Relaxed point defects in BInCu2Se4 (I-42m)

Each is one defect in a periodic cell, named by the atoms that it adds and removes. Nearby atoms may have rearranged, and its site needn't be the most stable one. Unless it was free, the lattice is the bulk crystal's, which may come from another functional.

One Cu vacancy (B6Cu11In6Se24, charge -1), loosely relaxed in r2SCAN+rVV10:
47
Lattice="2.7552 -8.2657 -5.3022 2.7552 8.2657 -5.3022 8.2657 -2.7552 5.3022" pbc="T T T"
Cu 5.51 -2.741 -7.934
Se 3.958 1.762 -6.676
Se 3.917 -3.9 -6.605
Se 7.131 -1.567 -6.629
In 5.474 0.073 -5.375
B 8.254 -2.737 -5.312
In 5.462 -5.543 -5.216
Se 7.111 -3.881 -3.984
Se 12.629 -3.907 -3.997
Se 3.924 -1.562 -4.018
Se 9.42 -1.605 -3.978
Se 7.133 1.6 -3.995
Se 3.889 3.923 -3.995
Se 3.781 -7.074 -3.941
Cu 5.491 -8.196 -2.739
Cu 5.497 2.746 -2.69
Cu 8.256 -5.492 -2.635
Cu 5.435 -2.788 -2.613
Cu 11.096 -2.676 -2.616
Cu 2.748 0.004 -2.637
Cu 8.257 -0.003 -2.63
Cu 8.256 5.509 -2.645
Se 4.328 -4.503 -1.381
Se 6.707 -6.702 -1.28
Se 9.904 -4.334 -1.334
Se 1.147 -1.186 -1.323
Se 6.632 -1.164 -1.313
Se 4.349 1.165 -1.294
Se 9.871 1.164 -1.322
Se 6.633 4.359 -1.313
In 2.799 -2.839 -0.083
B 5.521 -5.512 -0.032
B 11.011 -5.496 -0.002
In 8.269 -2.762 -0.005
B 0.039 -0.018 -0.002
B 5.493 -0.011 -0.006
B 11.023 -0.016 -0.022
In 8.251 2.755 0.005
In 8.347 -8.246 0.08
Se 6.659 -4.365 1.306
Se 4.34 -1.168 1.287
Se 9.869 -1.14 1.308
Se 6.64 1.142 1.324
Se 10.019 -6.689 1.354
Cu 8.311 -5.563 2.548
Cu 8.263 0.004 2.665
Se 7.122 -1.629 3.991

One B vacancy (B5Cu12In6Se24, charge -1), loosely relaxed in r2SCAN+rVV10:
47
Lattice="2.7552 -8.2657 -5.3022 2.7552 8.2657 -5.3022 8.2657 -2.7552 5.3022" pbc="T T T"
Cu 5.399 -2.746 -7.967
Se 7.151 -1.637 -6.663
Se 3.897 1.616 -6.652
Se 3.92 -3.95 -6.561
In 5.525 -0.011 -5.408
B 2.775 -2.782 -5.274
B 8.3 -2.753 -5.3
B 8.26 2.74 -5.261
In 5.502 -5.553 -5.141
Se 3.929 -7.1 -3.987
Se 7.151 -3.868 -3.973
Se 12.624 -3.906 -4.033
Se 3.961 -1.597 -4.007
Se 9.449 -1.589 -3.985
Se 7.082 1.59 -3.988
Se 3.897 3.944 -4.008
Cu 5.507 -8.182 -2.653
Cu 11.039 -2.859 -2.674
Cu 2.756 -0.043 -2.679
Cu 5.479 2.782 -2.662
Cu 2.852 -5.52 -2.645
Cu 8.261 -5.491 -2.619
Cu 5.517 -2.762 -2.636
Cu 8.258 -0.005 -2.641
Se 1.166 -1.171 -1.406
Se 6.679 -6.65 -1.255
Se 4.384 -4.353 -1.264
Se 6.664 -1.156 -1.274
Se 4.348 1.168 -1.314
Se 9.865 1.162 -1.313
Se 6.673 4.349 -1.297
Se 9.861 -4.362 -1.243
In 8.343 -8.327 -0.103
In 2.689 -2.704 -0.128
B 5.477 0.002 -0.002
B 11.021 0.013 -0.021
In 8.252 -2.763 0.099
In 8.304 2.783 0.123
Se 9.902 -6.706 1.31
Se 4.303 -1.137 1.281
Se 9.897 -1.11 1.32
Se 6.613 1.172 1.304
Se 6.616 -4.389 1.372
Cu 8.329 -5.527 2.611
Cu 5.471 -2.683 2.642
Cu 8.206 0.025 2.627
Se 7.102 -1.597 3.896

One B vacancy (B5Cu12In6Se24, charge -2, atomic moments summing to 0.8 μB), loosely relaxed in r2SCAN+rVV10:
47
Lattice="2.7552 -8.2657 -5.3022 2.7552 8.2657 -5.3022 8.2657 -2.7552 5.3022" pbc="T T T"
Cu 5.422 -2.758 -7.955
Se 7.16 -1.638 -6.667
Se 3.922 -3.957 -6.568
Se 3.89 1.618 -6.643
In 5.53 -0.015 -5.417
B 2.775 -2.79 -5.289
B 8.3 -2.754 -5.308
B 8.267 2.742 -5.268
In 5.489 -5.562 -5.132
Se 3.914 -7.11 -3.973
Se 7.148 -3.871 -3.98
Se 12.616 -3.912 -3.983
Se 3.964 -1.6 -4.029
Se 9.439 -1.584 -3.994
Se 7.082 1.589 -3.996
Se 3.908 3.935 -4.014
Cu 5.519 -8.178 -2.655
Cu 11.02 -2.834 -2.662
Cu 2.765 -0.052 -2.681
Cu 5.489 2.781 -2.659
Cu 2.842 -5.514 -2.637
Cu 8.262 -5.49 -2.618
Cu 5.515 -2.755 -2.639
Cu 8.256 -0.001 -2.642
Se 1.173 -1.175 -1.393
Se 4.389 -4.354 -1.263
Se 6.665 -1.156 -1.275
Se 4.343 1.172 -1.321
Se 9.86 1.165 -1.309
Se 6.681 4.348 -1.296
Se 6.686 -6.653 -1.249
Se 9.855 -4.358 -1.24
In 8.354 -8.33 -0.11
In 2.691 -2.706 -0.143
B 5.473 0.008 -0.014
B 11.019 0.014 -0.017
In 8.251 -2.764 0.112
In 8.31 2.795 0.136
Se 9.898 -6.702 1.303
Se 4.305 -1.137 1.263
Se 9.894 -1.113 1.329
Se 6.61 1.18 1.288
Se 6.615 -4.391 1.377
Cu 8.33 -5.527 2.616
Cu 5.467 -2.676 2.635
Cu 8.194 0.029 2.623
Se 7.097 -1.598 3.906

One In vacancy (B6Cu12In5Se24, charge -3), loosely relaxed in r2SCAN+rVV10:
47
Lattice="2.7552 -8.2657 -5.3022 2.7552 8.2657 -5.3022 8.2657 -2.7552 5.3022" pbc="T T T"
B 5.511 -0.006 -10.586
Cu 5.557 -2.702 -7.853
Cu 8.226 -0.064 -7.881
Cu 5.455 2.728 -7.844
Se 3.883 -3.923 -6.615
Se 7.058 -1.535 -6.455
Se 3.993 1.539 -6.426
B 8.228 -2.739 -5.374
B 2.797 2.73 -5.367
In 5.506 -5.526 -5.313
B 2.783 -2.738 -5.252
B 8.247 2.723 -5.279
In 5.521 5.47 -5.311
In 10.986 -0.01 -5.205
Se 3.968 -1.532 -4.166
Se 7.056 1.54 -4.19
Se 3.9 -7.114 -3.957
Se 7.121 -3.927 -4.01
Se 12.63 -3.894 -3.969
Se 9.4 -1.658 -3.964
Se 3.864 3.938 -3.98
Cu 5.458 -2.697 -2.766
Cu 5.571 2.721 -2.793
Cu 2.795 -0.062 -2.743
Cu 8.214 0.08 -2.748
Cu 8.254 5.512 -2.652
Cu 8.268 -5.507 -2.643
Cu 11.082 -2.651 -2.577
Se 4.369 1.149 -1.363
Se 9.858 -9.871 -1.287
Se 6.686 -6.669 -1.307
Se 9.893 -4.378 -1.323
Se 4.42 -4.341 -1.347
Se 1.163 -1.131 -1.309
Se 6.663 -1.145 -1.348
Se 9.869 1.119 -1.348
Se 6.635 4.337 -1.343
In 8.297 2.77 -0.082
In 8.294 -2.751 -0.02
B 5.515 -0.001 -0.046
Se 9.885 -6.671 1.334
Se 6.678 -4.342 1.296
Se 4.359 -1.126 1.295
Se 9.867 -1.132 1.302
Se 6.662 1.162 1.272
Cu 8.265 -5.504 2.647
Cu 8.245 -0.008 2.628

One In vacancy (B6Cu12In5Se24, charge -1), relaxed in r2SCAN+rVV10:
47
Lattice="2.7552 -8.2657 -5.3022 2.7552 8.2657 -5.3022 8.2657 -2.7552 5.3022" pbc="T T T"
B 5.513 -0.002 -10.582
Cu 5.578 -2.708 -7.897
Cu 8.219 -0.065 -7.885
Cu 5.448 2.732 -7.858
Se 3.901 -3.918 -6.638
Se 7.065 -1.551 -6.484
Se 3.967 1.551 -6.479
In 5.503 -5.523 -5.317
B 2.802 -2.738 -5.266
B 8.219 -2.729 -5.338
B 2.798 2.709 -5.325
B 8.235 2.728 -5.272
In 5.52 5.493 -5.306
In 11.008 0.015 -5.238
Se 4.016 -1.499 -4.235
Se 7.02 1.512 -4.236
Se 3.903 -7.109 -3.956
Se 7.103 -3.898 -3.996
Se 12.622 -3.904 -3.985
Se 9.403 -1.616 -3.955
Se 3.901 3.916 -3.966
Cu 8.193 0.101 -2.751
Cu 5.599 2.69 -2.774
Cu 8.244 -5.497 -2.655
Cu 5.433 -2.655 -2.745
Cu 2.837 -0.117 -2.74
Cu 11.016 2.744 -2.654
Cu 11.063 -2.668 -2.599
Cu 8.254 5.501 -2.647
Se 9.86 -9.872 -1.29
Se 6.672 -6.659 -1.309
Se 9.884 -4.372 -1.331
Se 4.397 -4.324 -1.348
Se 1.161 -1.14 -1.312
Se 6.67 -1.131 -1.321
Se 4.374 1.142 -1.346
Se 9.88 1.111 -1.336
Se 6.63 4.347 -1.332
In 8.282 2.756 -0.078
In 8.281 -2.768 -0.008
B 5.509 0.005 -0.005
Se 9.903 -6.649 1.332
Se 6.662 -4.359 1.317
Se 9.889 -1.164 1.322
Se 4.357 -1.13 1.322
Se 6.663 1.166 1.306
Cu 8.257 -0.024 2.626

One In vacancy (B6Cu12In5Se24, charge -2, atomic moments summing to 0.9 μB), relaxed in r2SCAN+rVV10:
47
Lattice="2.7552 -8.2657 -5.3022 2.7552 8.2657 -5.3022 8.2657 -2.7552 5.3022" pbc="T T T"
B 5.514 -0.004 -10.585
Cu 5.563 -2.703 -7.875
Cu 8.224 -0.067 -7.883
Cu 5.456 2.728 -7.85
Se 3.891 -3.919 -6.623
Se 7.061 -1.544 -6.467
Se 3.983 1.547 -6.446
B 8.224 -2.739 -5.361
In 5.502 -5.527 -5.322
B 2.789 -2.74 -5.256
B 2.797 2.722 -5.342
B 8.248 2.727 -5.28
In 10.999 0.004 -5.233
Se 3.989 -1.517 -4.197
Se 7.044 1.526 -4.219
Se 3.904 -7.114 -3.957
Se 7.109 -3.914 -4.007
Se 12.622 -3.896 -3.977
Se 9.399 -1.636 -3.959
Se 3.888 3.927 -3.967
Cu 5.452 -2.673 -2.753
Cu 5.592 2.694 -2.779
Cu 8.254 -5.503 -2.653
Cu 2.808 -0.081 -2.749
Cu 8.207 0.092 -2.75
Cu 8.253 5.506 -2.65
Cu 11.069 -2.655 -2.581
Se 4.367 1.144 -1.353
Se 9.856 -9.873 -1.287
Se 6.68 -6.667 -1.31
Se 9.886 -4.375 -1.326
Se 4.408 -4.33 -1.347
Se 1.163 -1.134 -1.311
Se 6.671 -1.137 -1.332
Se 9.875 1.115 -1.34
Se 6.634 4.337 -1.338
In 8.287 2.762 -0.08
In 2.767 -2.779 -0.012
In 8.286 -2.763 -0.018
B 5.511 0.002 -0.026
Se 9.892 -6.663 1.337
Se 6.672 -4.35 1.307
Se 4.36 -1.128 1.309
Se 9.87 -1.142 1.309
Se 6.662 1.163 1.29
Cu 8.263 -5.511 2.649
Cu 8.248 -0.014 2.633

One interstitial Se atom (B6Cu12In6Se25, charge -2), relaxed in r2SCAN+rVV10:
49
Lattice="2.7552 -8.2657 -5.3022 2.7552 8.2657 -5.3022 8.2657 -2.7552 5.3022" pbc="T T T"
B 5.811 -0.21 -10.243
Cu 5.508 2.838 -7.852
Cu 5.37 -2.993 -7.735
Cu 8.134 0.081 -7.529
Se 3.615 -4.042 -6.616
Se 7.058 -1.738 -6.599
Se 3.865 1.582 -6.593
In 5.444 -5.561 -5.417
B 8.245 -2.829 -5.328
In 5.477 -0.041 -5.321
In 5.896 5.306 -4.635
Se 9.45 -1.692 -4.08
Se 7.177 1.633 -4.082
Se 3.603 3.882 -4.081
Se 7.041 -3.931 -4.036
Se 3.776 -1.614 -4.011
Se 4.01 -7.088 -3.742
Se 12.768 -3.95 -3.719
Cu 5.54 2.99 -3.091
Cu 8.291 -5.529 -2.798
Cu 5.424 -2.75 -2.757
Cu 8.279 -0.061 -2.838
Cu 11.001 -2.789 -2.631
Cu 2.586 -0.052 -2.575
Cu 11.129 2.849 -2.449
Cu 8.671 5.052 -2.05
Se 4.371 1.38 -1.732
Se 6.612 -1.05 -1.514
Se 9.909 0.973 -1.471
Se 6.521 4.35 -1.385
Se 9.791 -4.373 -1.318
Se 4.454 -4.335 -1.272
Se 6.802 -6.631 -1.23
Se 1.446 -1.378 -0.931
B 5.648 0.434 -0.444
In 8.73 3.052 -0.344
In 8.447 -8.446 -0.102
In 8.13 -2.701 -0.086
B 5.601 -5.503 -0.048
B 10.901 -5.546 0.012
B 10.873 -0.111 -0.032
Se 4.225 -0.339 0.771
Se 6.814 1.606 0.78
Se 9.695 -1.183 1.313
Se 9.815 -6.666 1.362
Se 6.734 -4.391 1.35
Cu 7.885 0.164 2.277
Se 5.63 -0.974 2.537
Se 7.634 -1.895 4.267

One interstitial Cu atom (B6Cu13In6Se24, charge +1), relaxed in r2SCAN+rVV10:
49
Lattice="2.7552 -8.2657 -5.3022 2.7552 8.2657 -5.3022 8.2657 -2.7552 5.3022" pbc="T T T"
Cu 5.523 -2.764 -7.933
Cu 8.228 0.044 -7.942
Se 3.905 -3.913 -6.63
Se 7.137 -1.62 -6.612
Se 3.987 1.567 -6.604
In 5.512 -5.5 -5.309
B 2.776 -2.769 -5.321
B 8.273 -2.743 -5.29
In 5.565 -0.039 -5.262
In 11.035 -0.013 -5.297
B 2.882 2.725 -5.32
B 8.252 2.735 -5.283
In 5.517 5.483 -5.29
Se 3.911 -7.08 -3.994
Se 7.118 -3.887 -3.998
Se 12.7 -3.866 -3.967
Se 3.894 -1.603 -3.989
Se 9.413 -1.597 -3.964
Se 3.933 3.881 -3.952
Se 7.144 1.593 -3.941
Cu 5.469 -2.797 -2.708
Cu 11.066 -2.721 -2.697
Cu 2.756 -5.485 -2.647
Cu 2.765 -0.048 -2.585
Cu 5.527 2.731 -2.633
Cu 8.243 5.569 -2.596
Cu 8.2 -5.379 -2.517
Cu 8.295 0 -2.548
Se 10.052 1.168 -1.351
Se 6.654 -6.66 -1.281
Se 4.368 -4.377 -1.298
Se 9.943 -4.348 -1.336
Se 1.16 -1.161 -1.284
Se 6.611 -1.186 -1.269
Se 4.347 1.14 -1.308
Se 6.645 4.379 -1.31
In 8.274 -2.869 0.009
B 0.033 0.026 -0.013
B 5.418 -0.012 0.035
Cu 8.269 0.311 -0.009
In 8.31 2.915 0.01
Se 9.888 -6.647 1.3
Se 6.591 -4.339 1.344
Se 9.925 -1.18 1.286
Se 4.308 -1.142 1.346
Se 6.526 1.199 1.368
Cu 8.319 -5.378 2.521
Cu 8.266 0.027 2.56
Se 7.156 -1.589 3.975

One interstitial B atom (B7Cu12In6Se24, charge +3), loosely relaxed in r2SCAN+rVV10:
49
Lattice="2.7552 -8.2657 -5.3022 2.7552 8.2657 -5.3022 8.2657 -2.7552 5.3022" pbc="T T T"
Cu 5.493 -2.708 -7.965
Se 3.951 -3.983 -6.704
Se 3.921 1.713 -6.656
Se 7.089 -1.568 -6.635
In 5.572 -5.552 -5.38
B 2.833 -2.841 -5.385
In 5.48 0.026 -5.365
B 2.798 -8.176 -5.301
B 8.231 -2.701 -5.34
B 2.855 2.717 -5.253
B 8.227 2.704 -5.274
In 5.516 5.491 -5.193
Se 3.925 -1.622 -4.059
Se 3.942 -7.035 -4.001
Se 7.178 -3.945 -4.044
Se 9.401 -1.587 -4.029
Se 7.037 1.601 -3.99
Se 12.713 -3.743 -3.918
Se 3.87 3.882 -3.916
Cu 5.38 -3.034 -2.906
Cu 8.178 -0.037 -2.792
Cu 5.473 -8.209 -2.652
Cu 11.032 -2.619 -2.692
Cu 2.827 -5.413 -2.634
Cu 2.707 -0.233 -2.59
Cu 5.449 2.721 -2.609
Cu 8.251 5.578 -2.585
Cu 8.224 -5.368 -2.476
Se 10.071 -4.407 -1.428
Se 4.35 1.016 -1.382
Se 6.558 4.433 -1.394
Se 6.642 -6.641 -1.291
Se 4.391 -4.305 -1.239
Se 1.105 -1.228 -1.204
Se 9.555 0.995 -0.957
Se 6.94 -1.112 -0.949
In 8.273 -8.265 -0.038
In 8.301 -3.263 0.009
B 5.389 -0.018 0.03
In 8.306 3.196 -0.023
B 8.233 -0.024 0.253
Se 9.919 -6.667 1.246
Se 9.877 -1.314 1.226
Se 6.693 1.238 1.189
Se 6.51 -4.43 1.443
Se 4.341 -1.103 1.384
Cu 8.495 -5.194 2.31
Cu 8.288 -0.029 2.411
Se 7.173 -1.567 3.939

One interstitial In atom (B6Cu12In7Se24, charge +3), relaxed in r2SCAN+rVV10:
49
Lattice="2.7552 -8.2657 -5.3022 2.7552 8.2657 -5.3022 8.2657 -2.7552 5.3022" pbc="T T T"
B 5.607 -0.006 -10.485
Cu 5.442 2.821 -7.938
Cu 5.424 -2.842 -7.823
Cu 8.136 -0.027 -7.828
Se 3.771 -3.983 -6.602
Se 7.075 -1.68 -6.565
Se 3.94 1.655 -6.523
B 8.251 -2.783 -5.284
B 8.206 2.708 -5.292
In 5.431 -5.427 -5.225
In 5.522 -0.035 -5.235
B 2.819 2.862 -5.231
Se 3.827 -1.596 -3.985
Se 9.432 -1.623 -4.002
Se 3.898 -7.073 -3.884
Se 7.09 -3.866 -3.944
Se 12.71 -3.9 -3.899
Se 7.136 1.58 -3.923
Se 3.92 4.001 -3.944
Cu 5.429 -2.736 -2.673
Cu 2.701 0.051 -2.669
Cu 5.542 2.813 -2.736
Cu 8.127 -5.503 -2.605
Cu 11.121 -2.712 -2.634
Cu 8.268 -0.084 -2.551
Cu 10.914 2.89 -2.506
Cu 8.84 4.645 -2.159
Se 9.893 -4.487 -1.421
Se 4.221 1.366 -1.404
Se 6.585 -6.692 -1.298
Se 4.353 -4.384 -1.296
Se 1.178 -1.09 -1.261
Se 6.433 -1.053 -1.302
Se 6.649 4.339 -1.3
Se 9.872 1.18 -1.249
Se 9.849 -9.904 -1.142
In 9.12 -2.07 -0.979
B 5.293 0.268 -0.113
B 10.967 -5.522 0.028
In 2.75 -2.778 -0.041
In 8.237 -8.158 0.072
In 8.3 2.817 0.086
Se 6.888 -4.451 1.049
Se 4.188 -0.939 1.225
In 6.647 -1.861 1.283
Se 9.881 -1.088 1.301
Se 6.548 1.268 1.281
Se 9.807 -6.58 1.4
Cu 8.099 -0.072 2.58

One interstitial In atom (B6Cu12In7Se24, charge +1), loosely relaxed in r2SCAN+rVV10:
49
Lattice="2.7552 -8.2657 -5.3022 2.7552 8.2657 -5.3022 8.2657 -2.7552 5.3022" pbc="T T T"
Cu 5.522 -2.649 -7.882
Se 3.971 -3.913 -6.61
Se 7.137 -1.545 -6.55
Se 3.999 1.733 -6.504
B 2.775 -8.216 -5.318
In 5.468 -5.508 -5.338
B 2.845 -2.817 -5.324
B 8.264 -2.708 -5.263
In 5.479 -0.051 -5.208
B 8.116 2.657 -5.159
B 2.915 2.976 -5.155
Se 3.882 -7.084 -3.981
Se 7.091 -3.859 -3.995
Se 12.675 -3.819 -3.968
Se 9.447 -1.515 -3.987
Se 3.856 -1.633 -3.946
Se 7.007 1.554 -3.865
Se 4.052 4.124 -3.912
Cu 5.463 -8.232 -2.667
Cu 2.727 -5.449 -2.734
Cu 2.762 0.041 -2.655
Cu 8.189 -5.479 -2.557
Cu 5.459 -2.751 -2.581
Cu 11.108 -2.622 -2.63
Cu 5.512 2.858 -2.553
Cu 8.326 0.068 -2.517
Se 10.127 -4.527 -1.444
Se 1.13 -1.083 -1.352
Se 6.461 -0.907 -1.322
Se 4.304 1.249 -1.292
Se 6.574 -6.684 -1.228
Se 4.283 -4.408 -1.246
Se 9.957 1.289 -1.213
Se 6.682 4.442 -1.238
In 7.298 -3.623 -0.865
In 9.291 -1.822 -0.849
In 8.336 -8.247 -0.054
In 2.791 -2.587 -0.02
B 5.405 0.162 0.024
In 8.252 2.838 0.116
Se 9.856 -6.611 1.271
Se 4.36 -1.048 1.34
Se 6.479 -4.446 1.423
Se 10.048 -0.917 1.434
Se 6.603 1.221 1.353
Cu 8.279 -5.437 2.585
Cu 8.249 0.072 2.62
Cu 5.484 -2.668 2.661
Se 7.158 -1.581 3.945

Se in place of one Cu atom (B6Cu11In6Se25, charge +3), loosely relaxed in r2SCAN+rVV10:
48
Lattice="2.7552 -8.2657 -5.3022 2.7552 8.2657 -5.3022 8.2657 -2.7552 5.3022" pbc="T T T"
Se 5.522 2.578 -7.963
Cu 5.503 -2.762 -7.937
Cu 8.327 -0.055 -7.943
Se 3.876 -3.889 -6.612
Se 7.145 -1.645 -6.641
Se 3.75 1.386 -6.412
In 5.631 -5.4 -5.426
In 10.959 -0.058 -5.387
B 8.296 -2.769 -5.326
B 8.316 2.709 -5.291
In 5.633 -0.121 -5.17
In 5.44 5.54 -5.2
Se 4.084 -7.237 -4.097
Se 7.15 -3.876 -3.993
Se 12.634 -3.916 -3.982
Se 9.383 -1.582 -4.005
Se 7.126 1.643 -3.983
Se 3.885 3.874 -3.954
Se 3.857 -1.602 -3.942
Cu 8.279 -5.477 -2.655
Cu 5.54 -2.716 -2.695
Cu 10.995 -2.74 -2.74
Cu 2.708 0.038 -2.652
Cu 8.241 0.01 -2.649
Cu 5.515 2.761 -2.63
Cu 10.976 2.782 -2.592
Cu 8.274 5.515 -2.622
Se 6.654 -6.64 -1.357
Se 9.867 -4.321 -1.34
Se 1.152 -1.143 -1.305
Se 6.663 -1.144 -1.311
Se 4.372 1.116 -1.346
Se 9.872 1.13 -1.312
Se 6.679 4.355 -1.312
Se 4.483 -4.24 -1.249
B 11.043 -5.444 -0.044
In 8.262 -2.736 0.02
B 5.504 -0.005 -0.013
B 10.963 0.023 0.047
In 8.258 2.735 0.007
B 10.959 5.457 -0.032
Se 9.695 -6.479 1.159
Se 6.643 -4.346 1.312
Se 4.392 -1.173 1.311
Se 6.623 1.156 1.304
Se 9.831 -1.112 1.355
Cu 8.204 0.049 2.649
Se 7.143 -1.611 3.984

Se in place of one B atom (B5Cu12In6Se25, charge +1), relaxed in r2SCAN+rVV10:
48
Lattice="2.7552 -8.2657 -5.3022 2.7552 8.2657 -5.3022 8.2657 -2.7552 5.3022" pbc="T T T"
Cu 8.374 -0.004 -7.837
Cu 5.487 2.88 -7.759
Cu 5.577 -2.952 -7.745
Se 7.19 -1.654 -6.601
Se 3.883 1.62 -6.591
Se 3.87 -4.021 -6.534
B 2.754 -2.796 -5.292
B 8.336 -2.759 -5.277
In 5.554 -0.011 -5.342
B 8.245 2.742 -5.284
In 5.564 -5.512 -5.196
Se 3.973 -1.652 -4.055
Se 7.178 -3.869 -3.967
Se 9.463 -1.587 -3.967
Se 7.103 1.603 -3.989
Se 3.927 3.938 -4.018
Se 4.042 -6.938 -3.62
Se 12.435 -4.162 -3.518
Cu 2.905 0.053 -2.843
Cu 8.076 5.557 -2.786
Cu 5.573 -2.713 -2.68
Cu 5.529 2.804 -2.66
Cu 8.239 -5.474 -2.599
Cu 8.274 0.018 -2.639
Cu 10.877 -2.747 -2.48
Se 1.324 -1.321 -1.779
Se 4.452 -4.312 -1.303
Se 6.651 -1.113 -1.306
Se 4.331 1.197 -1.349
Se 9.867 1.189 -1.304
Se 6.716 4.35 -1.272
Se 6.694 -6.634 -1.24
Se 9.803 -4.399 -1.198
In 8.288 -8.319 -0.061
In 2.713 -2.778 -0.125
B 5.455 0.02 -0.059
B 11.027 0.041 -0.017
Se 10.98 5.428 -0.007
In 8.211 -2.727 0.052
In 8.269 2.732 0.084
Se 4.228 -1.112 1.188
Se 9.909 -6.76 1.274
Se 6.597 -4.36 1.335
Se 9.894 -1.097 1.279
Se 6.533 1.205 1.274
Cu 8.286 0.181 2.425
Cu 8.223 -5.653 2.462
Se 6.963 -1.412 3.552

Cu in place of one Se atom (B6Cu13In6Se23, charge +1), loosely relaxed in r2SCAN+rVV10:
48
Lattice="2.7552 -8.2657 -5.3022 2.7552 8.2657 -5.3022 8.2657 -2.7552 5.3022" pbc="T T T"
Cu 5.525 -2.798 -7.886
Se 7.157 -1.507 -6.691
Se 4.006 1.642 -6.707
Se 4.025 -4.016 -6.501
B 2.813 2.771 -5.353
B 2.847 -2.797 -5.336
B 8.252 -2.727 -5.323
In 5.544 0.029 -5.303
In 5.476 5.506 -5.252
In 11.019 -0.012 -5.237
B 8.278 2.81 -5.235
In 5.253 -5.775 -4.743
Cu 3.408 -7.555 -4.046
Se 7.106 -3.875 -4.021
Se 12.702 -3.908 -4.039
Se 3.944 -1.582 -4.004
Se 9.399 -1.6 -3.965
Se 3.916 3.888 -3.979
Se 7.117 1.647 -3.943
Cu 5.417 -7.892 -2.725
Cu 3.078 -5.568 -2.698
Cu 5.56 -2.704 -2.678
Cu 11.073 -2.748 -2.72
Cu 2.844 0.075 -2.697
Cu 8.144 5.57 -2.707
Cu 8.258 -5.421 -2.632
Cu 8.267 0.022 -2.612
Cu 5.475 2.739 -2.551
Se 1.188 -1.177 -1.432
Se 9.975 -4.391 -1.347
Se 4.425 -4.273 -1.255
Se 6.612 -1.092 -1.279
Se 9.915 1.186 -1.323
Se 6.67 4.384 -1.291
Se 6.701 -6.586 -1.227
Se 4.257 1.238 -1.169
B 10.794 5.235 -0.35
In 8.306 -2.75 -0.099
B 5.438 0.037 0.016
In 8.173 2.66 0.005
Se 9.923 -1.143 1.225
Se 10.019 -6.74 1.315
Se 6.694 -4.3 1.34
Se 4.225 -1.038 1.348
Se 6.602 1.128 1.394
Cu 8.319 -5.607 2.526
Cu 8.365 0.05 2.599
Se 7.117 -1.592 3.904

Cu in place of one Se atom (B6Cu13In6Se23, charge -1), loosely relaxed in r2SCAN+rVV10:
48
Lattice="2.7552 -8.2657 -5.3022 2.7552 8.2657 -5.3022 8.2657 -2.7552 5.3022" pbc="T T T"
Cu 5.511 -2.784 -7.948
Se 7.152 -1.509 -6.72
Se 4.01 1.619 -6.725
Se 4.05 -4.004 -6.49
B 8.288 -2.716 -5.356
B 2.869 -2.788 -5.33
In 5.555 0.031 -5.331
In 5.431 5.529 -5.304
In 5.295 -5.741 -4.611
Se 12.63 -3.961 -4.096
Cu 3.503 -7.491 -4.028
Se 7.14 -3.83 -4.031
Se 3.943 -1.559 -3.998
Se 9.41 -1.58 -4.008
Se 3.9 3.862 -4.016
Se 7.115 1.65 -3.944
Cu 5.482 -7.931 -2.721
Cu 3.046 -5.528 -2.703
Cu 11.068 -2.754 -2.748
Cu 5.556 -2.703 -2.678
Cu 2.797 0.072 -2.663
Cu 8.264 -5.401 -2.64
Cu 8.252 0.006 -2.628
Cu 5.451 2.728 -2.57
Se 1.136 -1.185 -1.431
Se 9.915 1.136 -1.357
Se 9.975 -4.378 -1.332
Se 6.608 -1.089 -1.27
Se 6.646 4.38 -1.314
Se 6.722 -6.586 -1.207
Se 4.416 -4.271 -1.238
Se 4.238 1.243 -1.154
B 10.877 5.321 -0.219
In 8.29 -2.758 -0.085
B 11.054 0 -0.084
In 8.345 -8.299 0.006
B 5.405 0.026 0.031
B 5.529 -5.455 0.069
In 8.167 2.641 0.097
Se 9.903 -1.141 1.223
Se 10.019 -6.706 1.31
Se 6.686 -4.31 1.345
Se 4.222 -1.085 1.332
Se 6.551 1.079 1.426
Cu 8.306 -5.588 2.536
Cu 5.423 -2.71 2.606
Cu 8.358 0.05 2.639
Se 7.117 -1.64 3.886

Cu in place of one In atom (B6Cu13In5Se24, charge -2), loosely relaxed in r2SCAN+rVV10:
48
Lattice="2.7552 -8.2657 -5.3022 2.7552 8.2657 -5.3022 8.2657 -2.7552 5.3022" pbc="T T T"
Cu 5.549 -2.719 -7.907
Cu 8.224 -0.038 -7.911
Cu 5.454 2.727 -7.893
Se 3.904 -3.903 -6.62
Se 7.042 -1.533 -6.501
Se 3.98 1.526 -6.495
In 5.52 -5.506 -5.301
B 2.799 -2.718 -5.284
B 8.221 -2.717 -5.335
Cu 5.512 -0.007 -5.294
B 2.798 2.703 -5.339
B 8.227 2.697 -5.288
In 5.518 5.475 -5.299
In 11.021 0.006 -5.234
Se 3.979 -1.529 -4.102
Se 7.043 1.525 -4.106
Se 3.9 -7.109 -3.98
Se 7.113 -3.889 -3.98
Se 12.636 -3.908 -4.001
Se 9.407 -1.618 -3.969
Se 3.882 3.909 -3.981
Cu 5.451 -2.717 -2.688
Cu 2.784 -0.05 -2.691
Cu 8.217 0.044 -2.684
Cu 5.559 2.741 -2.731
Cu 8.263 -5.499 -2.636
Cu 11.069 -2.701 -2.635
Cu 8.258 5.517 -2.641
Se 9.872 -9.869 -1.299
Se 6.673 -6.675 -1.304
Se 4.38 -4.376 -1.325
Se 9.892 -4.357 -1.322
Se 1.16 -1.153 -1.309
Se 6.658 -1.158 -1.307
Se 4.373 1.148 -1.338
Se 9.89 1.103 -1.339
Se 6.63 4.371 -1.324
In 8.287 2.758 -0.074
In 8.27 -2.777 0.016
B 0.008 -0.007 -0.001
B 5.509 -0.002 -0.016
Se 9.907 -6.64 1.324
Se 6.637 -4.381 1.318
Se 9.874 -1.151 1.317
Se 4.353 -1.132 1.312
Se 6.659 1.163 1.298
Cu 8.263 -5.516 2.643
Cu 8.259 0.005 2.636
